Relaxed structures from a DFT study of SiH2Cl2 adsorbed on bare β-Mo2N(001)

They can include metastable forms and reference structures, such as a clean host or a free molecule. Learned potentials proposed many of the starting structures, and made any amorphous part.

A slab (Cl2H2Mo64N32Si), relaxed in r2SCAN+rVV10 with the first 48 atoms held:
101
Lattice="12.0144 0 0 0 12.0144 0 0 0 27" pbc="T T F"
Mo 3.004 0 5
Mo 9.011 0 5
Mo 0 3.004 5
Mo 6.007 3.004 5
Mo 3.004 6.007 5
Mo 9.011 6.007 5
Mo 0 9.011 5
Mo 6.007 9.011 5
N 4.505 1.502 5.111
N 10.513 1.502 5.111
N 1.502 4.505 5.111
N 7.509 4.505 5.111
N 4.505 7.509 5.111
N 10.513 7.509 5.111
N 1.502 10.513 5.111
N 7.509 10.513 5.111
Mo 0 0 5.221
Mo 6.007 0 5.221
Mo 3.004 3.004 5.221
Mo 9.011 3.004 5.221
Mo 0 6.007 5.221
Mo 6.007 6.007 5.221
Mo 3.004 9.011 5.221
Mo 9.011 9.011 5.221
Mo 1.502 1.502 6.975
Mo 7.509 1.502 6.975
Mo 4.505 4.505 6.975
Mo 10.513 4.505 6.975
Mo 1.502 7.509 6.975
Mo 7.509 7.509 6.975
Mo 4.505 10.513 6.975
Mo 10.513 10.513 6.975
N 3.004 0 7.085
N 9.011 0 7.085
N 0 3.004 7.085
N 6.007 3.004 7.085
N 3.004 6.007 7.085
N 9.011 6.007 7.085
N 0 9.011 7.085
N 6.007 9.011 7.085
Mo 4.505 1.502 7.196
Mo 10.513 1.502 7.196
Mo 1.502 4.505 7.196
Mo 7.509 4.505 7.196
Mo 4.505 7.509 7.196
Mo 10.513 7.509 7.196
Mo 1.502 10.513 7.196
Mo 7.509 10.513 7.196
N 1.504 1.498 9.079
N 7.502 1.495 9.09
N 4.503 4.509 9.079
N 10.52 4.512 9.09
N 1.508 7.515 9.061
N 7.506 7.511 9.079
Mo 3.004 9.011 9.1
N 4.5 10.507 9.06
N 10.516 10.51 9.079
Mo 12.009 0.006 9.196
Mo 3.004 3.003 9.186
Mo 9.011 3.003 9.182
Mo 0.016 6.024 9.185
Mo 6.013 6.002 9.196
Mo 9.011 9.011 9.185
Mo 5.991 11.999 9.185
Mo 3.029 0.012 9.31
Mo 9.022 0.007 9.307
Mo 6.014 3.014 9.307
Mo 12.007 2.993 9.307
Mo 2.979 5.996 9.31
Mo 9 6 9.307
Mo 6.019 9.035 9.31
Mo 12.003 8.986 9.31
Mo 4.509 1.542 10.959
Mo 10.519 1.495 10.974
Mo 1.498 4.465 10.959
Mo 7.503 4.512 10.973
Mo 4.52 7.494 10.99
Mo 10.472 7.506 10.959
Mo 1.487 10.527 10.989
Mo 7.549 10.516 10.958
Mo 1.518 1.49 11.064
Mo 7.549 1.541 11.073
Mo 4.49 4.518 11.064
Mo 10.473 4.466 11.073
Mo 1.365 7.372 11.093
Mo 7.497 7.525 11.064
Mo 10.525 10.497 11.064
Mo 4.642 10.649 11.093
N 3.003 9.01 11.193
N 11.996 0.018 11.371
N 6.092 0.085 11.366
N 3.004 3.004 11.38
N 9.011 3.003 11.392
N 11.929 5.922 11.366
N 6.026 5.989 11.371
N 9.011 9.011 11.381
Si 3.004 9.011 12.921
H 4.133 7.881 12.96
H 1.876 10.142 12.961
Cl 1.599 7.606 13.77
Cl 4.41 10.415 13.772

A slab (Cl2H2Mo64N32Si), relaxed in r2SCAN+rVV10 with the first 48 atoms held:
101
Lattice="12.0144 0 0 0 12.0144 0 0 0 27" pbc="T T F"
Mo 3.004 0 5
Mo 9.011 0 5
Mo 0 3.004 5
Mo 6.007 3.004 5
Mo 3.004 6.007 5
Mo 9.011 6.007 5
Mo 0 9.011 5
Mo 6.007 9.011 5
N 4.505 1.502 5.111
N 10.513 1.502 5.111
N 1.502 4.505 5.111
N 7.509 4.505 5.111
N 4.505 7.509 5.111
N 10.513 7.509 5.111
N 1.502 10.513 5.111
N 7.509 10.513 5.111
Mo 0 0 5.221
Mo 6.007 0 5.221
Mo 3.004 3.004 5.221
Mo 9.011 3.004 5.221
Mo 0 6.007 5.221
Mo 6.007 6.007 5.221
Mo 3.004 9.011 5.221
Mo 9.011 9.011 5.221
Mo 1.502 1.502 6.975
Mo 7.509 1.502 6.975
Mo 4.505 4.505 6.975
Mo 10.513 4.505 6.975
Mo 1.502 7.509 6.975
Mo 7.509 7.509 6.975
Mo 4.505 10.513 6.975
Mo 10.513 10.513 6.975
N 3.004 0 7.085
N 9.011 0 7.085
N 0 3.004 7.085
N 6.007 3.004 7.085
N 3.004 6.007 7.085
N 9.011 6.007 7.085
N 0 9.011 7.085
N 6.007 9.011 7.085
Mo 4.505 1.502 7.196
Mo 10.513 1.502 7.196
Mo 1.502 4.505 7.196
Mo 7.509 4.505 7.196
Mo 4.505 7.509 7.196
Mo 10.513 7.509 7.196
Mo 1.502 10.513 7.196
Mo 7.509 10.513 7.196
Mo 9.032 3.022 9.032
N 1.521 1.514 9.076
N 7.527 1.518 9.11
Mo 3.026 3.018 9.086
N 4.511 4.512 9.066
N 10.517 4.513 9.056
N 1.488 7.514 9.084
N 7.507 7.504 9.079
N 4.518 10.53 9.085
N 10.536 10.509 9.071
Mo 0.032 0.03 9.212
Mo 6.016 0.048 9.236
Mo 5.972 6.007 9.185
Mo 11.981 6.012 9.192
Mo 2.982 9.022 9.178
Mo 9.014 8.992 9.177
Mo 0.027 3.006 9.294
Mo 6.026 3.007 9.256
Mo 2.989 6.021 9.282
Mo 9.045 6.045 9.29
Mo 0.001 9.024 9.314
Mo 5.998 9.011 9.299
Mo 2.972 11.975 9.295
Mo 9.045 12.001 9.289
Mo 1.5 4.519 10.95
Mo 7.521 10.475 10.95
Mo 10.404 1.464 10.99
Mo 7.513 4.454 11.023
Mo 10.622 4.551 11.05
Mo 4.49 7.522 10.968
Mo 10.501 7.51 10.966
Mo 1.51 10.496 10.969
Mo 1.479 1.377 11.101
Mo 7.377 1.381 11.142
Mo 4.443 1.52 11.087
N 9.063 3.046 11.082
N 2.928 3.072 11.143
Mo 4.619 4.499 11.08
Mo 1.537 7.473 11.066
Mo 7.522 7.517 11.063
Mo 4.487 10.445 11.065
Mo 10.48 10.512 11.054
N 5.987 6.109 11.332
N 0.018 6.062 11.404
N 2.973 8.998 11.387
N 9.022 8.997 11.38
N 5.956 11.867 11.375
N 11.975 11.954 11.367
Si 6.095 3.06 12.565
H 7.45 4.272 12.8
Cl 2.967 0.834 13.086
Cl 8.987 0.831 13.063
H 6 2.954 14.056

A slab (Cl2H2Mo64N32Si), relaxed in r2SCAN+rVV10 with the first 48 atoms held:
101
Lattice="12.0144 0 0 0 12.0144 0 0 0 27" pbc="T T F"
Mo 3.004 0 5
Mo 9.011 0 5
Mo 0 3.004 5
Mo 6.007 3.004 5
Mo 3.004 6.007 5
Mo 9.011 6.007 5
Mo 0 9.011 5
Mo 6.007 9.011 5
N 4.505 1.502 5.111
N 10.513 1.502 5.111
N 1.502 4.505 5.111
N 7.509 4.505 5.111
N 4.505 7.509 5.111
N 10.513 7.509 5.111
N 1.502 10.513 5.111
N 7.509 10.513 5.111
Mo 0 0 5.221
Mo 6.007 0 5.221
Mo 3.004 3.004 5.221
Mo 9.011 3.004 5.221
Mo 0 6.007 5.221
Mo 6.007 6.007 5.221
Mo 3.004 9.011 5.221
Mo 9.011 9.011 5.221
Mo 1.502 1.502 6.975
Mo 7.509 1.502 6.975
Mo 4.505 4.505 6.975
Mo 10.513 4.505 6.975
Mo 1.502 7.509 6.975
Mo 7.509 7.509 6.975
Mo 4.505 10.513 6.975
Mo 10.513 10.513 6.975
N 3.004 0 7.085
N 9.011 0 7.085
N 0 3.004 7.085
N 6.007 3.004 7.085
N 3.004 6.007 7.085
N 9.011 6.007 7.085
N 0 9.011 7.085
N 6.007 9.011 7.085
Mo 4.505 1.502 7.196
Mo 10.513 1.502 7.196
Mo 1.502 4.505 7.196
Mo 7.509 4.505 7.196
Mo 4.505 7.509 7.196
Mo 10.513 7.509 7.196
Mo 1.502 10.513 7.196
Mo 7.509 10.513 7.196
N 1.51 1.497 9.077
N 7.486 1.482 9.054
N 4.51 4.498 9.077
N 10.503 4.499 9.081
N 1.509 7.519 9.082
N 7.504 7.512 9.08
N 4.526 10.537 9.056
N 10.51 10.518 9.08
Mo 3.007 3 9.187
Mo 8.991 2.985 9.16
Mo 6.013 6.002 9.189
Mo 12.013 6.008 9.18
Mo 3.023 9.031 9.163
Mo 9.022 9 9.182
Mo 0.005 12.009 9.189
Mo 5.995 0.015 9.262
Mo 9.002 0.024 9.317
Mo 0 3.002 9.299
Mo 6.033 3.014 9.319
Mo 3.004 6.007 9.3
Mo 9.007 6.008 9.303
Mo -0.001 9.015 9.303
Mo 5.983 9.02 9.318
Mo 2.994 11.989 9.319
Mo 4.482 1.526 10.997
Mo 10.543 1.5 10.961
Mo 1.506 4.501 10.956
Mo 7.514 4.539 10.957
Mo 4.507 7.478 10.961
Mo 10.51 7.512 10.958
Mo 1.467 10.508 10.958
Mo 7.557 10.465 10.985
Mo 1.479 1.509 11.062
Mo 7.583 1.626 11.115
Mo 4.498 4.527 11.062
Mo 10.555 4.54 11.063
Mo 1.467 7.466 11.063
Mo 7.489 7.54 11.066
Mo 4.377 10.434 11.115
Mo 10.481 10.532 11.066
N 9.086 3.064 11.304
N 2.941 8.933 11.308
N 2.984 3.023 11.355
N -0.001 6.007 11.386
N 6.017 6.009 11.381
N 9.031 8.99 11.38
N 12.011 12.005 11.381
N 6.065 11.954 11.525
H 4.645 1.361 13.097
Si 5.732 0.273 13.199
Cl 7.277 1.96 13.6
Cl 4.046 10.744 13.601
H 6.481 11.54 14.223

A slab (Cl2H2Mo64N32Si), relaxed in rev-vdW-DF2 with the first 48 atoms held:
101
Lattice="12.0456 0 0 0 12.0456 0 0 0 27.0702" pbc="T T F"
Mo 3.012 0 5.013
Mo 9.034 0 5.013
Mo 0 3.012 5.013
Mo 6.023 3.012 5.013
Mo 3.012 6.023 5.013
Mo 9.034 6.023 5.013
Mo 0 9.034 5.013
Mo 6.023 9.034 5.013
N 4.517 1.506 5.124
N 10.54 1.506 5.124
N 1.506 4.517 5.124
N 7.529 4.517 5.124
N 4.517 7.529 5.124
N 10.54 7.529 5.124
N 1.506 10.54 5.124
N 7.529 10.54 5.124
Mo 0 0 5.235
Mo 6.023 0 5.235
Mo 3.012 3.012 5.235
Mo 9.034 3.012 5.235
Mo 0 6.023 5.235
Mo 6.023 6.023 5.235
Mo 3.012 9.034 5.235
Mo 9.034 9.034 5.235
Mo 1.506 1.506 6.993
Mo 7.529 1.506 6.993
Mo 4.517 4.517 6.993
Mo 10.54 4.517 6.993
Mo 1.506 7.529 6.993
Mo 7.529 7.529 6.993
Mo 4.517 10.54 6.993
Mo 10.54 10.54 6.993
N 3.012 0 7.103
N 9.034 0 7.103
N 0 3.012 7.103
N 6.023 3.012 7.103
N 3.012 6.023 7.103
N 9.034 6.023 7.103
N 0 9.034 7.103
N 6.023 9.034 7.103
Mo 4.517 1.506 7.215
Mo 10.54 1.506 7.215
Mo 1.506 4.517 7.215
Mo 7.529 4.517 7.215
Mo 4.517 7.529 7.215
Mo 10.54 7.529 7.215
Mo 1.506 10.54 7.215
Mo 7.529 10.54 7.215
N 1.513 1.499 9.106
N 7.526 1.503 9.1
N 4.51 4.524 9.105
N 10.543 4.519 9.1
Mo 0.011 6.034 9.145
N 1.523 7.546 9.063
N 7.522 7.535 9.105
N 4.5 10.523 9.062
N 10.547 10.533 9.105
Mo 6.012 12.035 9.145
Mo 12.039 0.007 9.198
Mo 3.011 3.011 9.217
Mo 9.034 3.011 9.201
Mo 6.029 6.016 9.198
Mo 9.034 9.034 9.216
Mo 3.045 0.003 9.339
Mo 0.003 3.003 9.323
Mo 6.02 3.019 9.323
Mo 2.978 6.021 9.339
Mo 9.027 6.025 9.322
Mo 3.011 9.035 9.285
Mo 12.044 9 9.339
Mo 6.025 9.068 9.339
Mo 9.042 12.043 9.322
Mo 4.527 1.547 10.992
Mo 10.547 1.499 11.005
Mo 1.496 4.475 10.992
Mo 7.522 4.524 11.004
Mo 10.498 7.519 10.991
Mo 7.57 10.549 10.991
Mo 1.512 1.497 11.097
Mo 7.574 1.551 11.089
Mo 4.511 4.527 11.097
Mo 10.494 4.471 11.089
Mo 1.396 7.416 11.149
Mo 4.526 7.522 11.063
Mo 7.52 7.534 11.097
Mo 1.497 10.546 11.063
Mo 10.549 10.534 11.097
Mo 4.626 10.653 11.149
N 6.096 0.072 11.259
N 11.972 5.95 11.259
N 12.02 0.025 11.363
N 3.011 3.011 11.406
N 9.034 3.011 11.41
N 6.049 5.997 11.364
N 3.011 9.034 11.421
N 9.034 9.034 11.405
H 4.379 7.678 12.875
H 1.646 10.392 12.875
Si 3.012 9.034 13.289
Cl 1.235 7.218 13.573
Cl 4.789 10.851 13.575

A slab (Cl2H2Mo64N32Si), relaxed in vdW-DF2 with the first 48 atoms held:
101
Lattice="12.3616 0 0 0 12.3616 0 0 0 27.7803" pbc="T T F"
Mo 3.091 0 5.144
Mo 9.271 0 5.144
Mo 0 3.091 5.144
Mo 6.181 3.091 5.144
Mo 3.091 6.181 5.144
Mo 9.271 6.181 5.144
Mo 0 9.271 5.144
Mo 6.181 9.271 5.144
N 4.635 1.545 5.259
N 10.817 1.545 5.259
N 1.545 4.635 5.259
N 7.726 4.635 5.259
N 4.635 7.726 5.259
N 10.817 7.726 5.259
N 1.545 10.817 5.259
N 7.726 10.817 5.259
Mo 0 0 5.372
Mo 6.181 0 5.372
Mo 3.091 3.091 5.372
Mo 9.271 3.091 5.372
Mo 0 6.181 5.372
Mo 6.181 6.181 5.372
Mo 3.091 9.271 5.372
Mo 9.271 9.271 5.372
Mo 1.545 1.545 7.177
Mo 7.726 1.545 7.177
Mo 4.635 4.635 7.177
Mo 10.817 4.635 7.177
Mo 1.545 7.726 7.177
Mo 7.726 7.726 7.177
Mo 4.635 10.817 7.177
Mo 10.817 10.817 7.177
N 3.091 0 7.29
N 9.271 0 7.29
N 0 3.091 7.29
N 6.181 3.091 7.29
N 3.091 6.181 7.29
N 9.271 6.181 7.29
N 0 9.271 7.29
N 6.181 9.271 7.29
Mo 4.635 1.545 7.404
Mo 10.817 1.545 7.404
Mo 1.545 4.635 7.404
Mo 7.726 4.635 7.404
Mo 4.635 7.726 7.404
Mo 10.817 7.726 7.404
Mo 1.545 10.817 7.404
Mo 7.726 10.817 7.404
Mo 6.194 0.013 9.326
Mo 12.349 6.168 9.326
Mo 12.359 0.003 9.437
N 1.551 1.538 9.355
N 7.738 1.557 9.352
N 4.63 4.643 9.355
N 10.805 4.624 9.352
Mo 6.184 6.178 9.437
N 1.545 7.726 9.385
N 7.719 7.732 9.354
Mo 3.091 9.271 9.442
N 4.636 10.817 9.385
N 10.823 10.811 9.355
Mo 3.09 3.09 9.467
Mo 9.271 3.091 9.481
Mo 9.271 9.271 9.467
Mo 0.016 3.094 9.614
Mo 6.166 3.087 9.614
Mo 3.077 6.204 9.625
Mo 9.275 6.196 9.614
Mo 0.024 9.258 9.624
Mo 6.157 9.285 9.624
Mo 3.104 12.338 9.625
Mo 9.267 12.346 9.614
Mo 4.666 1.548 11.291
Mo 10.84 1.522 11.303
Mo 1.515 4.633 11.291
Mo 7.703 4.659 11.303
Mo 10.814 7.696 11.29
Mo 4.57 7.791 11.274
Mo 1.61 10.751 11.274
Mo 7.729 10.846 11.29
Mo 1.544 1.556 11.401
Mo 7.783 1.602 11.407
Mo 4.637 4.625 11.401
Mo 10.759 4.578 11.407
Mo 7.737 7.725 11.4
Mo 10.806 10.817 11.401
N 0.005 6.186 11.457
Mo 1.657 7.838 11.529
Mo 4.524 10.704 11.529
N 6.176 12.356 11.458
N 3.091 3.091 11.702
N 9.271 3.09 11.735
N 6.151 6.211 11.657
N 9.271 9.271 11.702
N 0.03 12.332 11.657
N 3.091 9.271 12.435
Cl 1.36 7.542 14.09
Cl 4.82 10.999 14.091
Si 3.092 9.272 14.191
H 3.984 8.376 14.94
H 2.198 10.165 14.941

A slab (Cl2H2Mo64N32Si), relaxed in rev-vdW-DF2 with the first 48 atoms held:
101
Lattice="12.0456 0 0 0 12.0456 0 0 0 27.0702" pbc="T T F"
Mo 3.012 0 5.013
Mo 9.034 0 5.013
Mo 0 3.012 5.013
Mo 6.023 3.012 5.013
Mo 3.012 6.023 5.013
Mo 9.034 6.023 5.013
Mo 0 9.034 5.013
Mo 6.023 9.034 5.013
N 4.517 1.506 5.124
N 10.54 1.506 5.124
N 1.506 4.517 5.124
N 7.529 4.517 5.124
N 4.517 7.529 5.124
N 10.54 7.529 5.124
N 1.506 10.54 5.124
N 7.529 10.54 5.124
Mo 0 0 5.235
Mo 6.023 0 5.235
Mo 3.012 3.012 5.235
Mo 9.034 3.012 5.235
Mo 0 6.023 5.235
Mo 6.023 6.023 5.235
Mo 3.012 9.034 5.235
Mo 9.034 9.034 5.235
Mo 1.506 1.506 6.993
Mo 7.529 1.506 6.993
Mo 4.517 4.517 6.993
Mo 10.54 4.517 6.993
Mo 1.506 7.529 6.993
Mo 7.529 7.529 6.993
Mo 4.517 10.54 6.993
Mo 10.54 10.54 6.993
N 3.012 0 7.103
N 9.034 0 7.103
N 0 3.012 7.103
N 6.023 3.012 7.103
N 3.012 6.023 7.103
N 9.034 6.023 7.103
N 0 9.034 7.103
N 6.023 9.034 7.103
Mo 4.517 1.506 7.215
Mo 10.54 1.506 7.215
Mo 1.506 4.517 7.215
Mo 7.529 4.517 7.215
Mo 4.517 7.529 7.215
Mo 10.54 7.529 7.215
Mo 1.506 10.54 7.215
Mo 7.529 10.54 7.215
N 1.521 1.513 9.097
N 7.543 1.516 9.12
Mo 3.033 3.02 9.137
Mo 9.053 3.023 9.096
N 4.522 4.523 9.091
N 10.547 4.524 9.086
N 1.496 7.534 9.107
N 7.527 7.523 9.105
N 10.561 10.534 9.097
N 4.529 10.554 9.109
Mo 0.026 0.029 9.232
Mo 5.993 6.022 9.207
Mo 12.019 6.029 9.21
Mo 2.995 9.044 9.202
Mo 9.035 9.019 9.201
Mo 6.033 0.045 9.255
Mo 0.024 3.011 9.315
Mo 6.037 3.012 9.269
Mo 2.998 6.034 9.304
Mo 9.062 6.052 9.31
Mo 0.004 9.046 9.331
Mo 6.018 9.039 9.322
Mo 2.992 12.014 9.311
Mo 9.07 12.032 9.306
Mo 10.44 1.458 11.035
Mo 1.498 4.534 10.992
Mo 4.503 7.539 11.009
Mo 10.531 7.528 11.004
Mo 1.512 10.523 11.008
Mo 7.54 10.507 10.997
Mo 1.516 1.396 11.132
Mo 4.467 1.517 11.124
Mo 4.617 4.497 11.113
Mo 7.521 4.474 11.061
Mo 10.632 4.559 11.083
Mo 1.529 7.495 11.098
Mo 7.542 7.539 11.096
Mo 4.499 10.484 11.098
Mo 10.515 10.536 11.088
Mo 7.436 1.417 11.168
N 2.939 3.083 11.207
N 9.085 3.053 11.153
N 0.01 6.069 11.422
N 6.002 6.115 11.352
N 2.985 9.022 11.401
N 9.047 9.021 11.399
N 5.99 11.924 11.385
N 12.021 11.999 11.382
Si 6.107 3.069 12.623
H 7.455 4.304 12.85
Cl 2.998 0.79 13.106
Cl 9.014 0.805 13.093
H 6.029 2.951 14.123

A slab (Cl2H2Mo64N32Si), relaxed in vdW-DF2 with the first 48 atoms held:
101
Lattice="12.3616 0 0 0 12.3616 0 0 0 27.7803" pbc="T T F"
Mo 3.091 0 5.144
Mo 9.271 0 5.144
Mo 0 3.091 5.144
Mo 6.181 3.091 5.144
Mo 3.091 6.181 5.144
Mo 9.271 6.181 5.144
Mo 0 9.271 5.144
Mo 6.181 9.271 5.144
N 4.635 1.545 5.259
N 10.817 1.545 5.259
N 1.545 4.635 5.259
N 7.726 4.635 5.259
N 4.635 7.726 5.259
N 10.817 7.726 5.259
N 1.545 10.817 5.259
N 7.726 10.817 5.259
Mo 0 0 5.372
Mo 6.181 0 5.372
Mo 3.091 3.091 5.372
Mo 9.271 3.091 5.372
Mo 0 6.181 5.372
Mo 6.181 6.181 5.372
Mo 3.091 9.271 5.372
Mo 9.271 9.271 5.372
Mo 1.545 1.545 7.177
Mo 7.726 1.545 7.177
Mo 4.635 4.635 7.177
Mo 10.817 4.635 7.177
Mo 1.545 7.726 7.177
Mo 7.726 7.726 7.177
Mo 4.635 10.817 7.177
Mo 10.817 10.817 7.177
N 3.091 0 7.29
N 9.271 0 7.29
N 0 3.091 7.29
N 6.181 3.091 7.29
N 3.091 6.181 7.29
N 9.271 6.181 7.29
N 0 9.271 7.29
N 6.181 9.271 7.29
Mo 4.635 1.545 7.404
Mo 10.817 1.545 7.404
Mo 1.545 4.635 7.404
Mo 7.726 4.635 7.404
Mo 4.635 7.726 7.404
Mo 10.817 7.726 7.404
Mo 1.545 10.817 7.404
Mo 7.726 10.817 7.404
Mo 3.121 3.111 9.317
Mo 9.302 3.117 9.274
N 4.64 4.648 9.339
N 10.823 4.645 9.335
N 1.566 1.565 9.366
N 7.747 1.566 9.422
N 1.529 7.734 9.36
N 7.721 7.719 9.359
Mo 3.063 9.284 9.442
Mo 9.268 9.255 9.443
N 4.644 10.84 9.365
N 10.838 10.82 9.352
Mo 0.027 0.033 9.492
Mo 6.173 0.051 9.519
Mo 6.205 3.089 9.545
Mo 6.148 6.177 9.464
Mo 12.329 6.188 9.461
Mo 9.303 0 9.601
Mo 0.034 3.094 9.602
Mo 3.082 6.199 9.583
Mo 9.318 6.231 9.592
Mo 0.002 9.289 9.617
Mo 6.172 9.271 9.6
Mo 3.044 12.318 9.604
Mo 10.685 1.528 11.331
Mo 1.569 4.641 11.285
Mo 4.612 7.743 11.31
Mo 10.795 7.734 11.31
Mo 1.553 10.779 11.311
Mo 7.741 10.762 11.289
Mo 4.549 1.598 11.433
N 3.026 3.174 11.419
N 9.34 3.155 11.374
Mo 4.802 4.645 11.42
Mo 7.755 4.562 11.368
Mo 10.967 4.717 11.389
Mo 1.583 7.681 11.403
Mo 7.745 7.727 11.401
Mo 4.623 10.74 11.402
Mo 10.79 10.815 11.393
Mo 1.477 1.391 11.451
Mo 7.524 1.397 11.505
N 0.036 6.254 11.739
N 6.166 6.308 11.67
N 3.058 9.258 11.715
N 9.285 9.259 11.708
N 6.109 12.189 11.722
N 12.309 12.279 11.711
Si 6.274 3.167 12.965
H 7.667 4.363 13.168
Cl 9.207 0.93 13.488
Cl 2.973 0.962 13.52
H 6.187 3.067 14.454
